Relaxed structures: Pnma SrH2(011) on I-42d CuInS2(101)

2 cells of SrH2(011) on 3 of CuInS2(101), with [11-1] along [1-3-1]; the film is strained by +0.2% and −2.0% in the plane and +0.5% along its normal. The learned potential PET-MAD placed the film on the substrate, for up to three pairs of terminations. DFT then relaxed up to 6 Å on each side of the interface, with the rest of the substrate held and the rest of the film rigid, and the same atoms of each slab alone.

The interface (30 Cu, 96 H, 30 In, 60 S and 48 Sr atoms), relaxed in r2SCAN+rVV10:
264
Lattice="8.2456 6.1944 0 -8.2456 6.1944 0 0 0 57.6" pbc="T T F"
S -4.144 5.666 6.708
S 1.353 5.666 6.708
S 6.85 5.666 6.708
S -1.138 3.288 7.909
S 4.359 3.288 7.909
S 1.611 9.483 7.909
In -5.107 7.411 7.993
In 0.39 7.411 7.993
In 5.887 7.411 7.993
In -2.731 5.019 8.574
In 2.766 5.019 8.574
In 0.017 11.214 8.574
S -6.98 7.021 9.491
S -1.483 7.021 9.491
S 4.014 7.021 9.491
Cu -0.102 2.672 9.849
Cu -2.851 8.867 9.849
Cu 2.646 8.867 9.849
S -4.26 4.461 10.493
S 1.237 4.461 10.493
S -1.512 10.655 10.493
Cu -5.479 6.309 11.095
Cu 0.018 6.309 11.095
Cu 5.515 6.309 11.095
S -1.388 1.922 11.605
S -4.137 8.117 11.605
S 1.36 8.117 11.605
In -2.748 3.852 12.352
In 2.748 3.852 12.352
In 0 10.046 12.352
S -6.712 5.705 12.968
S -1.215 5.705 12.968
S 4.282 5.705 12.968
In 0 1.364 13.584
In -2.748 7.559 13.584
In 2.748 7.559 13.584
S -4.123 3.289 14.343
S 1.374 3.289 14.343
S -1.374 9.483 14.343
Cu -5.497 5.071 14.816
Cu 0 5.071 14.816
Cu 5.497 5.071 14.816
S -4.282 6.925 15.431
S 1.215 6.925 15.431
S 6.712 6.925 15.431
Cu -2.748 2.584 16.047
Cu 2.748 2.584 16.047
Cu 0 8.778 16.047
S -1.374 4.367 16.52
S 4.123 4.367 16.52
S 1.374 10.561 16.52
In 0 0.097 17.279
In -2.748 6.291 17.279
In 2.749 6.291 17.279
S 1.534 1.95 17.895
S -1.215 8.144 17.895
S 4.282 8.144 17.895
In 0 3.803 18.51
In -2.748 9.998 18.51
In 2.748 9.998 18.51
S -4.123 5.728 19.269
S 1.374 5.728 19.269
S 6.871 5.728 19.269
Cu -5.497 7.51 19.742
Cu 0 7.51 19.742
Cu 5.497 7.51 19.742
S -1.534 3.17 20.358
S 3.963 3.17 20.358
S 1.215 9.364 20.358
Cu -2.748 5.023 20.974
Cu 2.748 5.023 20.974
Cu 0 11.217 20.974
S -6.871 6.806 21.446
S -1.374 6.806 21.446
S 4.123 6.806 21.446
In 0 2.536 22.205
In -2.748 8.73 22.205
In 2.748 8.73 22.205
S -3.963 4.389 22.821
S 1.534 4.389 22.821
S -1.215 10.584 22.821
In -5.497 6.243 23.437
In 0 6.243 23.437
In 5.497 6.243 23.437
S -1.374 1.972 24.195
S -4.123 8.167 24.195
S 1.374 8.167 24.195
Cu -2.748 3.755 24.668
Cu 2.748 3.755 24.668
Cu 0 9.95 24.668
S -7.031 5.609 25.284
S -1.534 5.609 25.284
S 3.963 5.609 25.284
Cu -2.721 7.483 25.899
Cu 2.755 7.457 25.866
Cu -0.048 1.242 25.969
S 1.341 3.049 26.387
S -1.335 9.248 26.37
S 4.145 9.195 26.352
In -5.351 5.021 27.024
In -0.045 4.939 27.142
In 5.48 4.929 27.151
S 1.57 6.755 27.698
S -4.112 7.053 27.688
S 6.993 6.785 27.851
In 0.205 8.78 28.264
In -2.835 2.458 28.45
In 2.479 2.546 28.563
S -1.744 4.642 28.918
Cu -2.389 6.911 29.033
S 1.517 10.728 28.989
Cu 3.206 6.216 29.112
S 4.218 4.234 29.209
Cu 0.021 12.365 29.694
S 0.832 2.076 30.299
S 3.951 7.938 30.333
S -0.879 7.964 30.289
Cu 2.834 9.943 30.649
Cu -0.809 3.686 30.707
Cu -2.855 9.071 30.759
H -4.29 4.841 31.107
H -0.245 11.611 31.121
H -3.903 8.02 31.479
H -0.167 4.964 31.582
H -1.81 3.036 31.84
H -2.381 10.241 31.825
Sr 1.721 6.533 32.034
Sr 6.089 6.575 32.014
H 1.935 9.766 31.994
Sr -2.25 6.133 32.137
Sr -6.206 6.322 32.144
H 2.158 4.268 32.212
Sr -0.282 9.592 32.998
H 3.943 6.116 33.105
H -0.116 0.888 33.21
Sr -4.081 3.33 33.243
H -0.281 7.171 33.213
Sr 0.288 3.298 33.307
Sr 4.055 3.596 33.314
H -4.241 5.741 33.391
H 2.357 1.948 34.155
H -1.727 4.712 34.223
H 6.34 4.878 34.204
H 2.311 8.136 34.181
H 1.421 11.247 34.473
H 5.631 7.903 34.56
H -2.664 7.972 34.57
H 1.502 5.112 34.713
H -0.233 9.028 35.391
H -4.318 4.008 35.507
Sr -0.438 0.339 35.577
H -0.157 2.726 35.563
H 3.914 4.084 35.592
Sr -4.543 6.444 35.626
Sr 3.684 6.482 35.592
Sr -0.424 6.591 35.576
Sr 1.85 9.549 36.531
Sr 1.893 3.352 36.631
Sr -2.21 3.465 36.571
Sr -2.238 9.68 36.578
H -2.464 5.898 36.686
H 5.761 5.91 36.694
H -6.603 7.099 36.682
H 1.629 7.152 36.696
H 0.019 4.801 37.555
H -4.115 8.232 37.553
H 4.131 8.232 37.553
H 0.019 10.996 37.555
H -0.903 1.695 38.032
H -5.031 5.123 38.029
H 3.215 5.123 38.029
H -0.903 7.889 38.032
H 1.605 2.785 38.887
H -2.519 4.047 38.883
H 1.605 8.98 38.887
H -2.519 10.242 38.883
Sr -2.786 6.459 39.022
Sr 5.46 6.459 39.022
Sr -6.905 6.568 39.023
Sr 1.341 6.568 39.023
Sr 3.677 3.36 39.966
Sr -0.446 3.469 39.965
Sr 3.677 9.554 39.966
Sr -0.446 9.664 39.965
H -0.71 5.881 40.106
H 7.535 5.881 40.106
H -4.834 7.14 40.102
H 3.412 7.14 40.102
H -2.329 2.038 40.959
H 1.805 4.801 40.961
H -2.329 8.232 40.959
H 1.805 10.996 40.961
H 0.883 1.695 41.439
H -3.245 5.123 41.436
H 5.001 5.123 41.436
H 0.883 7.889 41.439
H 3.391 2.785 42.294
H -0.733 4.047 42.289
H 3.391 8.98 42.294
H -0.733 10.242 42.289
Sr -1 6.459 42.429
Sr 7.246 6.459 42.429
Sr -5.119 6.568 42.429
Sr 3.127 6.568 42.429
Sr -2.782 3.36 43.373
Sr 1.34 3.469 43.372
Sr -2.782 9.554 43.373
Sr 1.34 9.664 43.372
H -7.17 5.881 43.513
H 1.076 5.881 43.513
H -3.048 7.14 43.509
H 5.198 7.14 43.509
H -0.543 2.038 44.366
H -4.655 4.801 44.368
H 3.59 4.801 44.368
H -0.543 8.232 44.366
H -1.459 5.123 44.842
H 6.787 5.123 44.842
H -5.577 7.889 44.845
H 2.669 7.889 44.845
H -3.069 2.785 45.701
H 1.053 4.047 45.696
H -3.069 8.98 45.701
H 1.053 10.242 45.696
Sr -7.459 6.459 45.835
Sr 0.786 6.459 45.835
Sr -3.333 6.568 45.836
Sr 4.913 6.568 45.836
Sr -0.999 3.312 46.8
Sr 3.125 3.521 46.8
Sr -0.999 9.507 46.8
Sr 3.125 9.715 46.8
H -5.373 5.934 46.922
H 2.873 5.934 46.922
H -1.249 7.095 46.92
H 6.997 7.095 46.92
H 1.257 2.071 47.767
H -2.865 4.761 47.768
H 5.381 4.761 47.768
H 1.257 8.266 47.767
H 0.341 5.002 48.194
H -3.78 8.023 48.197
H 4.465 8.023 48.197
H 0.341 11.196 48.194
H -1.289 2.595 49.146
H -5.412 4.235 49.147
H 2.834 4.235 49.147
H -1.289 8.789 49.146
Sr -1.416 6.415 49.267
Sr 6.83 6.415 49.267
Sr -5.539 6.612 49.269
Sr 2.707 6.612 49.269
Sr 0.801 3.297 50.153
Sr -3.321 3.536 50.154
Sr 0.801 9.491 50.153
Sr -3.321 9.73 50.154
H 0.606 0.89 50.355
H -3.514 5.943 50.356
H 4.732 5.943 50.356
H 0.606 7.084 50.355
H 2.985 2.349 50.897
H -1.145 4.485 50.893
H 2.985 8.544 50.897
H -1.145 10.68 50.893

The strained slab of Pnma SrH2(011) alone (96 H and 48 Sr atoms), relaxed in r2SCAN+rVV10:
144
Lattice="8.2456 6.1944 0 -8.2456 6.1944 0 0 0 33.6" pbc="T T F"
H -0.289 5.425 7.129
H -4.412 7.594 7.129
H 3.834 7.594 7.129
H -0.289 11.619 7.129
H -2.055 2.848 7.623
H 2.068 3.976 7.623
H -2.055 9.043 7.623
H 2.068 10.17 7.623
Sr -6.371 6.393 7.869
Sr 1.875 6.393 7.869
Sr -2.248 6.626 7.869
Sr 5.998 6.626 7.869
Sr -4.157 3.311 8.745
Sr 4.088 3.311 8.745
Sr -0.034 3.513 8.746
Sr -0.034 9.707 8.746
H -0.144 1.132 8.85
H -4.267 5.692 8.849
H 3.978 5.692 8.849
H -0.144 7.327 8.85
H 2.328 1.905 9.824
H -1.795 4.919 9.825
H 6.451 4.919 9.825
H 2.328 8.1 9.824
H -6.813 5.162 10.206
H 1.432 5.162 10.206
H -2.691 7.857 10.207
H 5.554 7.857 10.207
H -0.205 2.838 11.076
H -4.327 3.988 11.074
H 3.918 3.988 11.074
H -0.205 9.032 11.076
Sr -0.421 0.421 11.214
Sr -4.545 6.404 11.213
Sr 3.7 6.404 11.213
Sr -0.421 6.615 11.214
Sr 1.884 3.342 12.167
Sr -2.24 3.483 12.166
Sr 1.884 9.537 12.167
Sr -2.24 9.678 12.166
H -2.466 5.895 12.31
H 5.78 5.895 12.31
H -6.587 7.126 12.31
H 1.659 7.126 12.31
H 0.046 4.798 13.156
H -4.087 8.229 13.154
H 4.158 8.229 13.154
H 0.046 10.993 13.156
H -0.876 1.692 13.633
H -5.003 5.12 13.63
H 3.242 5.12 13.63
H -0.876 7.886 13.633
H 1.632 2.782 14.488
H -2.491 4.044 14.483
H 1.632 8.977 14.488
H -2.491 10.239 14.483
Sr -2.758 6.456 14.623
Sr 5.487 6.456 14.623
Sr -6.877 6.565 14.623
Sr 1.368 6.565 14.623
Sr 3.705 3.357 15.567
Sr -0.419 3.466 15.566
Sr 3.705 9.552 15.567
Sr -0.418 9.661 15.566
H -0.683 5.878 15.707
H 7.563 5.878 15.707
H -4.806 7.137 15.703
H 3.439 7.137 15.703
H -2.301 2.035 16.56
H 1.832 4.798 16.562
H -2.301 8.229 16.56
H 1.832 10.993 16.562
H 0.91 1.692 17.04
H -3.218 5.12 17.037
H 5.028 5.12 17.037
H 0.91 7.886 17.04
H 3.418 2.782 17.895
H -0.706 4.044 17.89
H 3.418 8.977 17.895
H -0.706 10.239 17.89
Sr -0.972 6.456 18.03
Sr 7.273 6.456 18.03
Sr -5.091 6.565 18.03
Sr 3.154 6.565 18.03
Sr -2.755 3.357 18.974
Sr 1.367 3.466 18.973
Sr -2.755 9.552 18.974
Sr 1.367 9.661 18.973
H -7.143 5.878 19.114
H 1.103 5.878 19.114
H -3.02 7.137 19.11
H 5.225 7.137 19.11
H -0.515 2.035 19.967
H -4.628 4.798 19.969
H 3.618 4.798 19.969
H -0.515 8.229 19.967
H -1.432 5.12 20.443
H 6.814 5.12 20.443
H -5.549 7.886 20.446
H 2.696 7.886 20.446
H -3.042 2.782 21.302
H 1.081 4.044 21.297
H -3.042 8.977 21.302
H 1.081 10.239 21.297
Sr -7.432 6.456 21.436
Sr 0.814 6.456 21.436
Sr -3.305 6.565 21.437
Sr 4.94 6.565 21.437
Sr -0.972 3.309 22.401
Sr 3.152 3.518 22.401
Sr -0.971 9.504 22.401
Sr 3.152 9.712 22.401
H -5.345 5.932 22.523
H 2.9 5.932 22.523
H -1.222 7.092 22.521
H 7.024 7.092 22.521
H 1.284 2.069 23.368
H -2.837 4.758 23.369
H 5.408 4.758 23.369
H 1.285 8.263 23.368
H 0.368 4.999 23.795
H -3.753 8.02 23.798
H 4.492 8.02 23.798
H 0.368 11.193 23.795
H -1.261 2.592 24.747
H -5.385 4.232 24.748
H 2.861 4.232 24.748
H -1.261 8.786 24.747
Sr -1.388 6.412 24.868
Sr 6.857 6.412 24.868
Sr -5.512 6.609 24.87
Sr 2.734 6.609 24.87
Sr 0.829 3.294 25.754
Sr -3.293 3.533 25.755
Sr 0.828 9.488 25.754
Sr -3.293 9.727 25.755
H 0.633 0.887 25.956
H -3.487 5.94 25.957
H 4.759 5.94 25.957
H 0.634 7.081 25.956
H 3.012 2.346 26.498
H -1.117 4.482 26.494
H 3.012 8.541 26.498
H -1.117 10.677 26.494

The interface (30 Cu, 96 H, 30 In, 60 S and 48 Sr atoms), relaxed in r2SCAN+rVV10:
264
Lattice="8.2456 6.1944 0 -8.2456 6.1944 0 0 0 57.6" pbc="T T F"
S 1.465 2.058 6.663
S -1.284 8.253 6.663
S 4.213 8.253 6.663
Cu -0.006 0.662 7.3
Cu -2.754 6.857 7.3
Cu 2.743 6.857 7.3
Cu 0.31 3.42 7.951
Cu -2.439 9.614 7.951
Cu 3.059 9.614 7.951
S -4.255 5.568 8.13
S 1.242 5.568 8.13
S 6.739 5.568 8.13
In -5.601 7.635 8.711
In -0.104 7.635 8.711
In 5.393 7.635 8.711
S -1.273 3.237 9.495
S 4.224 3.237 9.495
S 1.476 9.432 9.495
In -2.747 5.154 10.079
In 2.75 5.154 10.079
In 0.001 11.348 10.079
S -6.851 7.053 10.818
S -1.354 7.053 10.818
S 4.143 7.053 10.818
Cu 0.013 2.629 11.301
Cu -2.736 8.823 11.301
Cu 2.762 8.823 11.301
S -4.282 4.486 11.913
S 1.215 4.486 11.913
S -1.534 10.68 11.913
Cu -5.497 6.339 12.528
Cu 0 6.339 12.528
Cu 5.497 6.339 12.528
S -1.374 1.927 13.001
S -4.123 8.122 13.001
S 1.374 8.122 13.001
In -2.748 3.852 13.76
In 2.748 3.852 13.76
In 0 10.046 13.76
S -6.712 5.705 14.376
S -1.215 5.705 14.376
S 4.282 5.705 14.376
In 0 1.364 14.992
In -2.748 7.559 14.992
In 2.748 7.559 14.992
S -4.123 3.289 15.75
S 1.374 3.289 15.75
S -1.374 9.483 15.75
Cu -5.497 5.071 16.223
Cu 0 5.071 16.223
Cu 5.497 5.071 16.223
S -4.282 6.925 16.839
S 1.215 6.925 16.839
S 6.712 6.925 16.839
Cu -2.748 2.584 17.455
Cu 2.748 2.584 17.455
Cu 0 8.778 17.455
S -1.374 4.367 17.928
S 4.123 4.367 17.928
S 1.374 10.561 17.928
In 0 0.097 18.686
In -2.748 6.291 18.686
In 2.749 6.291 18.686
S 1.534 1.95 19.302
S -1.215 8.144 19.302
S 4.282 8.144 19.302
In 0 3.803 19.918
In -2.748 9.998 19.918
In 2.748 9.998 19.918
S -4.123 5.728 20.677
S 1.374 5.728 20.677
S 6.871 5.728 20.677
Cu -5.497 7.51 21.149
Cu 0 7.51 21.149
Cu 5.497 7.51 21.149
S -1.534 3.17 21.765
S 3.963 3.17 21.765
S 1.215 9.364 21.765
Cu -2.748 5.023 22.381
Cu 2.748 5.023 22.381
Cu 0 11.217 22.381
S -6.871 6.806 22.854
S -1.374 6.806 22.854
S 4.123 6.806 22.854
In 0 2.536 23.613
In -2.748 8.73 23.613
In 2.748 8.73 23.613
S -3.963 4.389 24.228
S 1.534 4.389 24.228
S -1.215 10.584 24.228
In -5.497 6.243 24.844
In 0 6.243 24.844
In 5.497 6.243 24.844
S -1.323 1.91 25.622
S -4.118 8.172 25.605
S 1.376 8.171 25.604
Cu -2.675 3.713 26.002
Cu 2.707 3.728 26.109
Cu 0.016 9.963 26.071
S -1.567 5.615 26.632
S -7.042 5.637 26.701
S 3.973 5.568 26.689
Cu 2.788 7.449 27.291
Cu -2.658 7.547 27.271
Cu -0.153 1.179 27.511
S 4.269 9.141 27.714
S 1.284 2.974 27.772
S -1.352 9.346 27.826
In -5.272 4.957 28.277
In -0.058 4.956 28.466
In 5.415 4.982 28.637
S 1.448 6.818 29.049
S -3.871 6.84 29.092
S 6.927 6.806 29.45
In 2.667 2.318 29.707
In 0.103 8.81 29.748
In -3.055 2.379 30.003
S 1.984 10.326 30.344
S 3.713 4.44 30.378
S -1.406 4.359 30.454
H 3.79 7.541 30.674
H -0.71 7.985 31.109
H 2.003 1.586 31.21
H -1.302 10.803 31.816
Sr -3.239 6.082 32.014
Sr 1.027 6.053 31.953
H -2.882 2.473 32.061
H -3.197 8.338 32.189
H 1.158 3.793 32.259
Sr -7.552 5.815 32.314
Sr 5.172 6.112 32.298
H 0.945 9.662 32.653
H -1.129 6.44 33.146
Sr 3.174 3.088 33.232
H -5.292 5.467 33.164
H 3.007 5.616 33.219
Sr 3.132 9.18 33.182
Sr -0.836 3.09 33.263
H 7.101 6.926 33.325
Sr -1.145 8.991 33.311
H 1.327 1.596 34.15
H -2.875 4.386 34.092
H 1.354 7.623 34.112
H 5.36 4.402 34.26
H 4.549 7.493 34.608
H -3.659 7.493 34.707
H 0.433 4.674 34.81
H 0.336 10.988 34.778
H -1.225 2.427 35.546
H 2.906 3.632 35.529
H 2.878 9.815 35.466
Sr 2.629 6.036 35.626
Sr -5.594 6.051 35.612
Sr -1.467 6.109 35.647
H -1.23 8.501 35.606
Sr 6.769 6.204 35.689
Sr 0.869 2.956 36.641
Sr -3.295 3.053 36.608
Sr 0.842 9.152 36.612
Sr -3.272 9.257 36.631
H 0.616 0.555 36.742
H -3.533 5.451 36.721
H 4.715 5.498 36.738
H 0.599 6.739 36.734
H -1.023 4.392 37.597
H -5.156 7.822 37.595
H 3.09 7.822 37.595
H -1.023 10.586 37.597
H -6.072 4.713 38.072
H 2.174 4.713 38.072
H -1.944 7.479 38.075
H 6.302 7.479 38.075
H 0.564 2.376 38.93
H -3.56 3.638 38.925
H 4.686 3.638 38.925
H 0.564 8.57 38.93
Sr -3.827 6.049 39.065
Sr 4.419 6.049 39.065
Sr -7.946 6.159 39.065
Sr 0.3 6.159 39.065
Sr 2.636 2.95 40.009
Sr -1.487 3.059 40.008
Sr 2.636 9.145 40.009
Sr -1.487 9.254 40.008
H -1.751 5.471 40.149
H 6.494 5.471 40.149
H -5.875 6.731 40.145
H 2.371 6.731 40.145
H 0.763 4.392 41.004
H -3.37 7.822 41.002
H 4.876 7.822 41.002
H 0.763 10.586 41.004
H -0.158 1.285 41.481
H -4.286 4.713 41.478
H 3.959 4.713 41.478
H -0.158 7.479 41.481
H 2.35 2.376 42.337
H -1.774 3.638 42.332
H 2.35 8.57 42.337
H -1.774 9.832 42.332
Sr -2.041 6.049 42.471
Sr 6.205 6.049 42.471
Sr -6.16 6.159 42.472
Sr 2.086 6.159 42.472
Sr -3.824 2.95 43.416
Sr 0.299 3.059 43.414
Sr -3.824 9.145 43.416
Sr 0.299 9.254 43.414
H 0.035 5.471 43.555
H -4.089 6.731 43.552
H 4.157 6.731 43.552
H 0.035 11.665 43.555
H -1.584 1.628 44.409
H -5.696 4.392 44.41
H 2.549 4.392 44.41
H -1.584 7.822 44.409
H 1.628 1.285 44.888
H -2.5 4.713 44.885
H 5.745 4.713 44.885
H 1.628 7.479 44.888
H 0.012 3.638 45.738
H -4.11 8.57 45.743
H 4.136 8.57 45.743
H 0.012 9.832 45.738
Sr -0.255 6.049 45.878
Sr 7.991 6.049 45.878
Sr -4.374 6.159 45.879
Sr 3.871 6.159 45.879
Sr -2.04 2.903 46.842
Sr 2.083 3.111 46.843
Sr -2.04 9.097 46.842
Sr 2.083 9.305 46.843
H -6.414 5.525 46.965
H 1.832 5.525 46.965
H -2.29 6.685 46.962
H 5.955 6.685 46.962
H 0.216 1.662 47.809
H -3.906 4.351 47.81
H 4.34 4.351 47.81
H 0.216 7.856 47.809
H -0.701 4.592 48.237
H -4.822 7.613 48.239
H 3.424 7.613 48.239
H -0.701 10.787 48.237
H -2.33 2.185 49.189
H 1.792 3.826 49.19
H -2.33 8.38 49.189
H 1.792 10.02 49.19
Sr -2.457 6.005 49.309
Sr 5.789 6.005 49.309
Sr -6.58 6.202 49.312
Sr 1.665 6.202 49.312
Sr -0.24 2.887 50.195
Sr 3.884 3.126 50.197
Sr -0.24 9.081 50.195
Sr 3.884 9.321 50.197
H -0.435 0.48 50.398
H -4.555 5.533 50.399
H 3.69 5.533 50.399
H -0.435 6.675 50.398
H 1.943 1.94 50.94
H -2.186 4.076 50.936
H 1.943 8.134 50.94
H -2.186 10.27 50.936
